Relaxed structures from a DFT study of NEt3 adsorbed on TiN(111), with a full layer of O in the places of the next N

They can include metastable forms and reference structures, such as a clean host or a free molecule. Learned potentials proposed many of the starting structures, and made any amorphous part.

A slab (C6H15N37O24Ti48), relaxed in r2SCAN+rVV10 with the first 48 atoms held:
130
Lattice="10.3475 0 0 -5.1737 8.9612 0 0 0 30" pbc="T T F"
O 1.725 0 5
O 6.898 0 5
O -0.862 1.494 5
O 4.311 1.494 5
O 1.725 2.987 5
O 6.898 2.987 5
O -0.862 4.481 5
O 4.311 4.481 5
O -3.449 5.974 5
O 1.725 5.974 5
O -0.862 7.468 5
O 4.311 7.468 5
Ti 3.449 0 5.95
Ti 8.623 0 5.95
Ti 0.862 1.494 5.95
Ti 6.036 1.494 5.95
Ti -1.725 2.987 5.95
Ti 3.449 2.987 5.95
Ti 0.862 4.481 5.95
Ti 6.036 4.481 5.95
Ti -1.725 5.974 5.95
Ti 3.449 5.974 5.95
Ti -4.311 7.468 5.95
Ti 0.862 7.468 5.95
N 0 0 7.17
N 5.174 0 7.17
N 2.587 1.494 7.17
N 7.761 1.494 7.17
N 0 2.987 7.17
N 5.174 2.987 7.17
N -2.587 4.481 7.17
N 2.587 4.481 7.17
N 0 5.974 7.17
N 5.174 5.974 7.17
N -2.587 7.468 7.17
N 2.587 7.468 7.17
Ti 1.725 0 8.389
Ti 6.898 0 8.389
Ti -0.862 1.494 8.389
Ti 4.311 1.494 8.389
Ti 1.725 2.987 8.389
Ti 6.898 2.987 8.389
Ti -0.862 4.481 8.389
Ti 4.311 4.481 8.389
Ti -3.449 5.974 8.389
Ti 1.725 5.974 8.389
Ti -0.862 7.468 8.389
Ti 4.311 7.468 8.389
N 8.629 0.001 9.614
N 0.862 1.488 9.616
N 6.037 1.496 9.617
N -1.717 2.976 9.595
N 3.456 3 9.594
N 0.863 4.483 9.618
N 6.035 4.487 9.615
N -1.727 5.98 9.614
N 3.455 5.977 9.615
N -4.311 7.469 9.606
N 0.849 7.468 9.595
N -1.729 8.958 9.616
Ti 2.609 1.532 10.785
Ti 7.782 1.498 10.834
Ti -0.012 2.97 10.825
Ti 5.162 3.008 10.828
Ti -2.565 4.446 10.787
Ti 2.612 4.481 10.828
Ti -0.008 5.997 10.834
Ti 2.546 7.469 10.787
Ti -0.008 8.944 10.825
Ti 5.2 6.022 10.881
Ti -2.637 7.47 10.875
Ti -5.145 8.92 10.875
N 1.747 0.042 12.023
N -3.424 5.937 12.022
N 4.266 7.47 12.022
N -0.864 1.502 12.057
N 4.311 1.508 12.056
N 1.737 2.993 12.056
N 6.91 2.983 12.058
N -0.861 4.471 12.06
N 4.308 4.477 12.058
N 1.716 5.982 12.058
N -0.854 7.469 12.057
N 1.715 8.957 12.06
Ti 3.42 0.013 13.195
Ti 0.889 1.475 13.204
Ti 6.062 4.51 13.194
Ti -1.755 5.975 13.206
Ti 3.46 6.011 13.203
Ti 3.465 8.936 13.197
Ti 6.049 1.502 13.324
Ti 0.863 4.497 13.322
Ti -1.717 3.005 13.372
Ti 3.453 2.993 13.378
Ti 0.873 7.484 13.372
O 5.179 0.002 14.236
O 2.589 1.498 14.247
O 7.76 1.502 14.236
O -0.002 2.994 14.234
O 5.166 2.979 14.239
O 2.582 4.469 14.237
O 0.009 5.977 14.234
O -2.588 4.481 14.25
O 2.588 7.467 14.25
O -0.012 0.033 14.375
O 5.156 5.952 14.373
O -2.554 7.466 14.376
Ti -4.31 7.471 14.79
H 5.976 4.734 16.252
H -1.918 8.793 16.255
H 3.695 8.893 16.255
H 0.89 0.608 16.902
H -2.514 6.392 16.899
H 4.198 6.45 16.892
N 6.033 7.47 16.929
C 6.289 4.945 17.273
C 3.718 8.51 17.273
C -2.258 8.955 17.276
C -3.465 6.333 17.43
C 4.622 7.301 17.427
C -3.757 8.774 17.432
H 3.154 1.027 17.53
H 7.065 4.221 17.523
H 2.702 8.199 17.519
H 9.166 0.362 17.945
H 5.443 4.775 17.939
H -1.688 8.305 17.94
H -3.266 6.535 18.491
H 4.696 7.022 18.487
H -4.032 8.843 18.494

A slab (C6H15N37O24Ti48), relaxed in r2SCAN+rVV10 with the first 48 atoms held:
130
Lattice="10.3475 0 0 -5.1737 8.9612 0 0 0 30" pbc="T T F"
O 1.725 0 5
O 6.898 0 5
O -0.862 1.494 5
O 4.311 1.494 5
O 1.725 2.987 5
O 6.898 2.987 5
O -0.862 4.481 5
O 4.311 4.481 5
O -3.449 5.974 5
O 1.725 5.974 5
O -0.862 7.468 5
O 4.311 7.468 5
Ti 3.449 0 5.95
Ti 8.623 0 5.95
Ti 0.862 1.494 5.95
Ti 6.036 1.494 5.95
Ti -1.725 2.987 5.95
Ti 3.449 2.987 5.95
Ti 0.862 4.481 5.95
Ti 6.036 4.481 5.95
Ti -1.725 5.974 5.95
Ti 3.449 5.974 5.95
Ti -4.311 7.468 5.95
Ti 0.862 7.468 5.95
N 0 0 7.17
N 5.174 0 7.17
N 2.587 1.494 7.17
N 7.761 1.494 7.17
N 0 2.987 7.17
N 5.174 2.987 7.17
N -2.587 4.481 7.17
N 2.587 4.481 7.17
N 0 5.974 7.17
N 5.174 5.974 7.17
N -2.587 7.468 7.17
N 2.587 7.468 7.17
Ti 1.725 0 8.389
Ti 6.898 0 8.389
Ti -0.862 1.494 8.389
Ti 4.311 1.494 8.389
Ti 1.725 2.987 8.389
Ti 6.898 2.987 8.389
Ti -0.862 4.481 8.389
Ti 4.311 4.481 8.389
Ti -3.449 5.974 8.389
Ti 1.725 5.974 8.389
Ti -0.862 7.468 8.389
Ti 4.311 7.468 8.389
N 8.629 0.001 9.614
N 0.861 1.488 9.616
N 6.037 1.495 9.617
N -1.718 2.976 9.595
N 3.456 3 9.594
N 0.863 4.483 9.617
N 6.035 4.487 9.615
N -1.727 5.98 9.614
N 3.455 5.977 9.615
N -4.311 7.469 9.606
N 0.849 7.468 9.595
N -1.73 8.957 9.616
Ti 2.608 1.532 10.785
Ti 7.782 1.498 10.833
Ti -0.012 2.971 10.824
Ti 5.162 3.008 10.827
Ti -2.565 4.447 10.787
Ti 2.612 4.481 10.827
Ti -0.008 5.996 10.834
Ti 2.546 7.469 10.787
Ti -0.009 8.944 10.825
Ti 5.2 6.022 10.881
Ti -2.636 7.47 10.877
Ti -5.146 8.92 10.876
N 1.746 0.038 12.026
N -3.424 5.939 12.024
N 4.268 7.471 12.023
N -0.865 1.503 12.056
N 4.311 1.507 12.055
N 1.737 2.994 12.054
N 6.91 2.983 12.057
N -0.861 4.471 12.06
N 4.308 4.477 12.056
N 1.716 5.982 12.057
N -0.854 7.469 12.057
N 1.714 8.957 12.06
Ti 3.421 0.013 13.197
Ti 0.888 1.477 13.201
Ti 6.061 4.508 13.194
Ti -1.753 5.974 13.209
Ti 3.461 6.011 13.201
Ti 3.464 8.937 13.202
Ti 6.049 1.502 13.323
Ti 0.864 4.496 13.323
Ti -1.716 3.005 13.369
Ti 3.453 2.993 13.376
Ti 0.873 7.484 13.369
O 5.18 0.003 14.235
O 2.588 1.499 14.246
O 7.758 1.503 14.235
O -0.002 2.994 14.234
O 5.166 2.978 14.238
O 2.583 4.469 14.237
O 0.012 5.976 14.233
O 7.758 4.479 14.25
O 2.586 7.468 14.25
O -0.02 0.04 14.372
O 5.159 5.946 14.368
O -2.54 7.466 14.386
Ti -4.306 7.474 14.756
H 6.189 4.815 16.29
H -2.014 8.858 16.292
H 4.084 6.592 16.611
H 3.988 8.341 16.601
H 0.727 0.708 16.692
N 5.918 7.586 16.886
C 4.436 7.49 17.119
H -2.632 6.58 17.216
C 2.74 0.173 17.258
C 6.174 5.096 17.342
C -3.938 8.938 17.324
H 2.947 1.234 17.401
C -3.66 6.504 17.574
H 5.165 4.944 17.724
H 6.837 4.406 17.867
H -1.911 8.58 18.038
H 0.895 0.131 18.353
H -3.649 6.738 18.646
H 2.907 7.359 18.585
C 3.992 7.468 18.573
H 4.414 6.628 19.124
H 4.233 8.389 19.104

A slab (C6H15N37O24Ti48), relaxed in r2SCAN+rVV10 with the first 48 atoms held:
130
Lattice="10.3475 0 0 -5.1737 8.9612 0 0 0 30" pbc="T T F"
O 1.725 0 5
O 6.898 0 5
O -0.862 1.494 5
O 4.311 1.494 5
O 1.725 2.987 5
O 6.898 2.987 5
O -0.862 4.481 5
O 4.311 4.481 5
O -3.449 5.974 5
O 1.725 5.974 5
O -0.862 7.468 5
O 4.311 7.468 5
Ti 3.449 0 5.95
Ti 8.623 0 5.95
Ti 0.862 1.494 5.95
Ti 6.036 1.494 5.95
Ti -1.725 2.987 5.95
Ti 3.449 2.987 5.95
Ti 0.862 4.481 5.95
Ti 6.036 4.481 5.95
Ti -1.725 5.974 5.95
Ti 3.449 5.974 5.95
Ti -4.311 7.468 5.95
Ti 0.862 7.468 5.95
N 0 0 7.17
N 5.174 0 7.17
N 2.587 1.494 7.17
N 7.761 1.494 7.17
N 0 2.987 7.17
N 5.174 2.987 7.17
N -2.587 4.481 7.17
N 2.587 4.481 7.17
N 0 5.974 7.17
N 5.174 5.974 7.17
N -2.587 7.468 7.17
N 2.587 7.468 7.17
Ti 1.725 0 8.389
Ti 6.898 0 8.389
Ti -0.862 1.494 8.389
Ti 4.311 1.494 8.389
Ti 1.725 2.987 8.389
Ti 6.898 2.987 8.389
Ti -0.862 4.481 8.389
Ti 4.311 4.481 8.389
Ti -3.449 5.974 8.389
Ti 1.725 5.974 8.389
Ti -0.862 7.468 8.389
Ti 4.311 7.468 8.389
N 8.629 0.001 9.614
N 0.861 1.488 9.616
N 6.037 1.496 9.618
N -1.718 2.976 9.595
N 3.457 3 9.594
N 0.863 4.483 9.617
N 6.035 4.487 9.615
N -1.727 5.98 9.614
N 3.455 5.977 9.615
N -4.311 7.469 9.606
N 0.849 7.469 9.595
N -1.729 8.958 9.616
Ti 2.609 1.532 10.785
Ti 7.784 1.498 10.834
Ti -0.012 2.971 10.825
Ti 5.162 3.01 10.828
Ti -2.565 4.446 10.787
Ti 2.612 4.482 10.828
Ti -0.008 5.996 10.834
Ti 2.546 7.47 10.787
Ti -0.009 8.943 10.826
Ti 5.202 6.021 10.882
Ti -2.637 7.472 10.877
Ti -5.147 8.919 10.876
N 1.749 0.042 12.022
N -3.424 5.936 12.021
N 4.265 7.471 12.021
N -0.865 1.501 12.057
N 4.311 1.507 12.056
N 1.736 2.994 12.055
N 6.909 2.984 12.058
N -0.861 4.471 12.06
N 4.311 4.477 12.059
N 1.716 5.982 12.058
N -0.855 7.471 12.057
N 1.716 8.957 12.06
Ti 3.418 0.013 13.203
Ti 0.885 1.474 13.196
Ti 6.062 4.512 13.204
Ti -1.755 5.979 13.199
Ti 3.464 6.01 13.196
Ti 3.467 8.936 13.205
Ti 6.049 1.502 13.324
Ti 0.863 4.497 13.323
Ti -1.714 3.003 13.369
Ti 3.453 2.996 13.376
Ti 0.871 7.483 13.369
O 5.181 0.002 14.234
O 2.59 1.5 14.244
O 7.759 1.503 14.234
O -0.002 2.994 14.236
O 5.166 2.978 14.237
O -2.587 4.48 14.248
O 2.582 4.47 14.239
O 0.009 5.977 14.236
O 2.586 7.468 14.248
O -0.014 0.023 14.38
O 5.167 5.956 14.379
O -2.561 7.474 14.38
Ti -4.31 7.472 14.823
H 1.495 1.112 16.232
H -2.38 5.635 16.242
H 3.477 6.726 16.239
H 5.592 5.43 17.001
N -4.31 7.481 16.985
H -2.311 8.119 16.99
H 4.485 8.893 16.989
C 1.133 1.034 17.258
C -2.269 5.992 17.267
C 3.727 6.458 17.267
H 0.524 1.919 17.44
H 3.266 5.488 17.456
H -1.197 6.076 17.451
C 5.221 6.328 17.495
C -2.901 7.352 17.49
C -4.901 8.768 17.487
H 1.993 1.07 17.927
H -2.668 5.232 17.938
H 3.266 7.188 17.932
H 5.437 6.235 18.568
H -2.924 7.591 18.562
H 5.253 8.63 18.56

A slab (C6H15N37O24Ti48), relaxed in r2SCAN+rVV10 with the first 48 atoms held:
130
Lattice="10.3475 0 0 -5.1737 8.9612 0 0 0 30" pbc="T T F"
O 1.725 0 5
O 6.898 0 5
O -0.862 1.494 5
O 4.311 1.494 5
O 1.725 2.987 5
O 6.898 2.987 5
O -0.862 4.481 5
O 4.311 4.481 5
O -3.449 5.974 5
O 1.725 5.974 5
O -0.862 7.468 5
O 4.311 7.468 5
Ti 3.449 0 5.95
Ti 8.623 0 5.95
Ti 0.862 1.494 5.95
Ti 6.036 1.494 5.95
Ti -1.725 2.987 5.95
Ti 3.449 2.987 5.95
Ti 0.862 4.481 5.95
Ti 6.036 4.481 5.95
Ti -1.725 5.974 5.95
Ti 3.449 5.974 5.95
Ti -4.311 7.468 5.95
Ti 0.862 7.468 5.95
N 0 0 7.17
N 5.174 0 7.17
N 2.587 1.494 7.17
N 7.761 1.494 7.17
N 0 2.987 7.17
N 5.174 2.987 7.17
N -2.587 4.481 7.17
N 2.587 4.481 7.17
N 0 5.974 7.17
N 5.174 5.974 7.17
N -2.587 7.468 7.17
N 2.587 7.468 7.17
Ti 1.725 0 8.389
Ti 6.898 0 8.389
Ti -0.862 1.494 8.389
Ti 4.311 1.494 8.389
Ti 1.725 2.987 8.389
Ti 6.898 2.987 8.389
Ti -0.862 4.481 8.389
Ti 4.311 4.481 8.389
Ti -3.449 5.974 8.389
Ti 1.725 5.974 8.389
Ti -0.862 7.468 8.389
Ti 4.311 7.468 8.389
N 8.629 0.001 9.614
N 0.861 1.488 9.616
N 6.037 1.496 9.618
N -1.718 2.976 9.595
N 3.457 3 9.595
N 0.863 4.483 9.617
N 6.035 4.487 9.615
N -1.727 5.98 9.614
N 3.455 5.977 9.615
N -4.311 7.469 9.606
N 0.849 7.469 9.595
N -1.729 8.958 9.616
Ti 2.609 1.532 10.783
Ti 7.784 1.497 10.835
Ti -0.011 2.971 10.826
Ti 5.162 3.01 10.829
Ti -2.565 4.446 10.786
Ti 2.611 4.482 10.828
Ti -0.008 5.995 10.834
Ti 2.546 7.469 10.786
Ti -0.01 8.943 10.826
Ti 5.202 6.021 10.883
Ti -2.637 7.472 10.877
Ti -5.147 8.919 10.877
N 1.749 0.042 12.022
N -3.424 5.936 12.021
N 4.265 7.471 12.021
N -0.865 1.501 12.057
N 4.311 1.507 12.055
N 1.736 2.993 12.055
N 6.909 2.984 12.058
N -0.861 4.471 12.06
N 4.311 4.478 12.058
N 1.716 5.982 12.058
N -0.855 7.471 12.057
N 1.716 8.958 12.06
Ti 3.419 0.013 13.204
Ti 0.886 1.473 13.197
Ti 6.062 4.511 13.203
Ti -1.755 5.979 13.2
Ti 3.464 6.01 13.197
Ti 3.468 8.935 13.206
Ti 6.05 1.502 13.327
Ti 0.863 4.497 13.327
Ti -1.714 3.003 13.366
Ti 3.454 2.996 13.373
Ti 0.871 7.484 13.366
O 5.181 0.002 14.234
O 2.591 1.5 14.244
O 7.758 1.503 14.234
O -0.001 2.994 14.236
O 5.166 2.977 14.237
O -2.587 4.479 14.247
O 2.582 4.47 14.239
O 0.009 5.977 14.236
O 2.586 7.468 14.247
O -0.014 0.022 14.382
O 5.167 5.956 14.38
O -2.561 7.473 14.382
Ti -4.309 7.471 14.827
H 1.549 1.086 16.233
H -2.419 5.592 16.237
H 3.469 6.775 16.238
H 5.554 5.432 17.004
N -4.307 7.473 16.991
H -2.296 8.07 17
H 4.517 8.915 17.003
C 1.188 1.018 17.261
C -2.297 5.941 17.263
C 3.71 6.498 17.265
H 0.597 1.916 17.443
H 3.227 5.537 17.449
H -1.223 6.004 17.444
C 5.199 6.336 17.498
C -2.901 7.312 17.495
C -4.87 8.77 17.496
H 2.051 1.039 17.927
H -2.708 5.185 17.932
H 3.261 7.234 17.932
H 5.411 6.238 18.572
H -2.92 7.546 18.569
H 5.287 8.637 18.57

A slab (C6H15N37O24Ti48), relaxed in rev-vdW-DF2 with the first 48 atoms held:
130
Lattice="10.362 0 0 -5.181 8.9737 0 0 0 30.042" pbc="T T F"
O 1.727 0 5.007
O 6.908 0 5.007
O -0.863 1.496 5.007
O 4.317 1.496 5.007
O 1.727 2.991 5.007
O 6.908 2.991 5.007
O -0.863 4.487 5.007
O 4.317 4.487 5.007
O -3.454 5.982 5.007
O 1.727 5.982 5.007
O -0.863 7.479 5.007
O 4.317 7.479 5.007
Ti 3.454 0 5.958
Ti 8.635 0 5.958
Ti 0.863 1.496 5.958
Ti 6.045 1.496 5.958
Ti -1.727 2.991 5.958
Ti 3.454 2.991 5.958
Ti 0.863 4.487 5.958
Ti 6.045 4.487 5.958
Ti -1.727 5.982 5.958
Ti 3.454 5.982 5.958
Ti -4.317 7.479 5.958
Ti 0.863 7.479 5.958
N 0 0 7.18
N 5.181 0 7.18
N 2.591 1.496 7.18
N 7.772 1.496 7.18
N 0 2.991 7.18
N 5.181 2.991 7.18
N -2.591 4.487 7.18
N 2.591 4.487 7.18
N 0 5.982 7.18
N 5.181 5.982 7.18
N -2.591 7.479 7.18
N 2.591 7.479 7.18
Ti 1.727 0 8.401
Ti 6.908 0 8.401
Ti -0.863 1.496 8.401
Ti 4.317 1.496 8.401
Ti 1.727 2.991 8.401
Ti 6.908 2.991 8.401
Ti -0.863 4.487 8.401
Ti 4.317 4.487 8.401
Ti -3.454 5.982 8.401
Ti 1.727 5.982 8.401
Ti -0.863 7.479 8.401
Ti 4.317 7.479 8.401
N 8.641 0.001 9.627
N 0.862 1.49 9.628
N 6.046 1.498 9.629
N -1.72 2.981 9.608
N 3.461 3.005 9.608
N 0.864 4.489 9.63
N 6.044 4.494 9.628
N -1.729 5.988 9.627
N 3.46 5.985 9.627
N -4.317 7.479 9.619
N 0.85 7.479 9.608
N -1.731 8.97 9.629
Ti 2.611 1.533 10.801
Ti 7.791 1.501 10.848
Ti -0.01 2.977 10.841
Ti 5.171 3.01 10.843
Ti -2.569 4.455 10.803
Ti 2.613 4.488 10.843
Ti -0.007 6.003 10.848
Ti 2.552 7.48 10.803
Ti -0.006 8.959 10.841
Ti 5.205 6.028 10.892
Ti -2.636 7.48 10.887
Ti -5.154 8.936 10.887
N 1.748 0.038 12.04
N -3.431 5.95 12.039
N 4.277 7.481 12.039
N -0.865 1.504 12.071
N 4.317 1.509 12.07
N 1.738 2.998 12.071
N 6.919 2.988 12.073
N -0.862 4.478 12.075
N 4.315 4.484 12.072
N 1.719 5.99 12.073
N -0.856 7.479 12.072
N 1.718 8.971 12.074
Ti 3.424 0.015 13.212
Ti 0.892 1.479 13.221
Ti 6.072 4.515 13.212
Ti -1.757 5.981 13.224
Ti 3.464 6.021 13.221
Ti 3.467 8.947 13.213
Ti 6.057 1.504 13.343
Ti 0.864 4.502 13.343
Ti -1.719 3.006 13.384
Ti 3.459 2.999 13.39
Ti 0.871 7.493 13.384
O 5.185 0.002 14.263
O 2.592 1.499 14.271
O 7.771 1.503 14.263
O -0.002 2.997 14.262
O 5.175 2.985 14.266
O -2.592 4.488 14.274
O 2.587 4.478 14.264
O 0.008 5.986 14.262
O 2.591 7.479 14.274
O -0.013 0.033 14.402
O 5.165 5.961 14.402
O -2.557 7.478 14.405
Ti -4.316 7.483 14.833
H 6.013 4.735 16.302
H -1.917 8.828 16.303
H 3.68 8.92 16.294
H 4.19 6.47 16.949
H 0.884 0.629 16.952
H -2.512 6.416 16.983
N -4.326 7.493 16.99
C 2.919 0.015 17.331
C 6.297 4.959 17.337
C 3.709 8.541 17.322
C -3.479 6.354 17.503
C 4.618 7.33 17.484
C -3.765 8.804 17.488
H 3.157 1.057 17.588
H 7.074 4.234 17.619
H 2.686 8.229 17.576
H 9.166 0.393 17.991
H 5.427 4.787 17.984
H -1.685 8.336 18
H -3.294 6.557 18.575
H 4.686 7.056 18.554
H -4.041 8.878 18.558

A slab (C6H15N37O24Ti48), relaxed in vdW-DF2 with the first 48 atoms held:
130
Lattice="10.6041 0 0 -5.3021 9.1834 0 0 0 30.744" pbc="T T F"
O 1.768 0 5.124
O 7.069 0 5.124
O -0.883 1.531 5.124
O 4.418 1.531 5.124
O 1.768 3.061 5.124
O 7.069 3.061 5.124
O -0.883 4.592 5.124
O 4.418 4.592 5.124
O -3.535 6.122 5.124
O 1.768 6.122 5.124
O -0.883 7.653 5.124
O 4.418 7.653 5.124
Ti 3.534 0 6.098
Ti 8.837 0 6.098
Ti 0.883 1.531 6.098
Ti 6.186 1.531 6.098
Ti -1.768 3.061 6.098
Ti 3.534 3.061 6.098
Ti 0.883 4.592 6.098
Ti 6.186 4.592 6.098
Ti -1.768 6.122 6.098
Ti 3.534 6.122 6.098
Ti -4.418 7.653 6.098
Ti 0.883 7.653 6.098
N 0 0 7.348
N 5.302 0 7.348
N 2.651 1.531 7.348
N 7.953 1.531 7.348
N 0 3.061 7.348
N 5.302 3.061 7.348
N -2.651 4.592 7.348
N 2.651 4.592 7.348
N 0 6.122 7.348
N 5.302 6.122 7.348
N -2.651 7.653 7.348
N 2.651 7.653 7.348
Ti 1.768 0 8.597
Ti 7.069 0 8.597
Ti -0.883 1.531 8.597
Ti 4.418 1.531 8.597
Ti 1.768 3.061 8.597
Ti 7.069 3.061 8.597
Ti -0.883 4.592 8.597
Ti 4.418 4.592 8.597
Ti -3.535 6.122 8.597
Ti 1.768 6.122 8.597
Ti -0.883 7.653 8.597
Ti 4.418 7.653 8.597
N -1.76 3.051 9.826
N 3.542 3.074 9.825
N -4.418 7.654 9.837
N 0.871 7.654 9.826
N 8.84 0.001 9.851
N 0.883 1.528 9.853
N 6.187 1.532 9.857
N 0.884 4.593 9.858
N 6.186 4.595 9.852
N -1.768 6.126 9.851
N 3.538 6.124 9.852
N -1.769 9.181 9.853
Ti 7.983 1.546 11.102
Ti 2.68 1.583 11.06
Ti -0.024 3.041 11.096
Ti 5.277 3.083 11.096
Ti -2.623 4.544 11.06
Ti 2.683 4.582 11.097
Ti -0.004 6.157 11.103
Ti 2.595 7.652 11.059
Ti -0.004 9.154 11.095
Ti 5.337 6.187 11.155
Ti -2.719 7.654 11.15
Ti -5.264 9.127 11.15
N 1.797 0.052 12.303
N -3.504 6.075 12.302
N 4.362 7.655 12.302
N -0.885 1.539 12.353
N 4.414 1.546 12.351
N 1.783 3.065 12.352
N 7.084 3.06 12.353
N -0.888 4.579 12.356
N 4.416 4.589 12.354
N 1.76 6.134 12.353
N -0.876 7.654 12.353
N 1.758 9.174 12.356
Ti 3.497 0.004 13.505
Ti 0.906 1.5 13.516
Ti 6.208 4.631 13.506
Ti -1.805 6.131 13.517
Ti 3.557 6.162 13.516
Ti 3.561 9.155 13.507
Ti 6.197 1.539 13.616
Ti 0.885 4.606 13.614
Ti -1.761 3.078 13.789
Ti 3.535 3.061 13.793
Ti 0.895 7.667 13.789
O 2.657 1.539 14.592
O 7.957 1.55 14.577
O -0.014 3.068 14.578
O 5.285 3.054 14.581
O -2.649 4.587 14.594
O 2.653 4.573 14.579
O 0.016 6.136 14.575
O 2.646 7.654 14.594
O 0.012 9.176 14.579
O 0.005 0.005 14.717
O 5.301 6.128 14.716
O -2.65 7.651 14.717
Ti -4.417 7.656 15.216
H 6.108 4.882 16.71
H -1.968 8.974 16.707
H 3.824 9.12 16.709
H 0.99 0.596 17.411
H -2.631 6.511 17.418
H 4.301 6.69 17.417
N -4.416 7.66 17.417
C 6.387 5.081 17.743
C 3.857 8.779 17.741
C -2.281 9.12 17.738
C -3.591 6.472 17.932
C 4.747 7.541 17.931
C -3.798 8.969 17.928
H 3.287 0.959 18.015
H 7.138 4.34 18.025
H 2.839 8.499 18.022
H 9.465 0.428 18.375
H 5.512 4.93 18.377
H -1.713 8.441 18.376
H -3.409 6.653 18.999
H 4.812 7.293 18.998
H -4.046 9.04 18.994
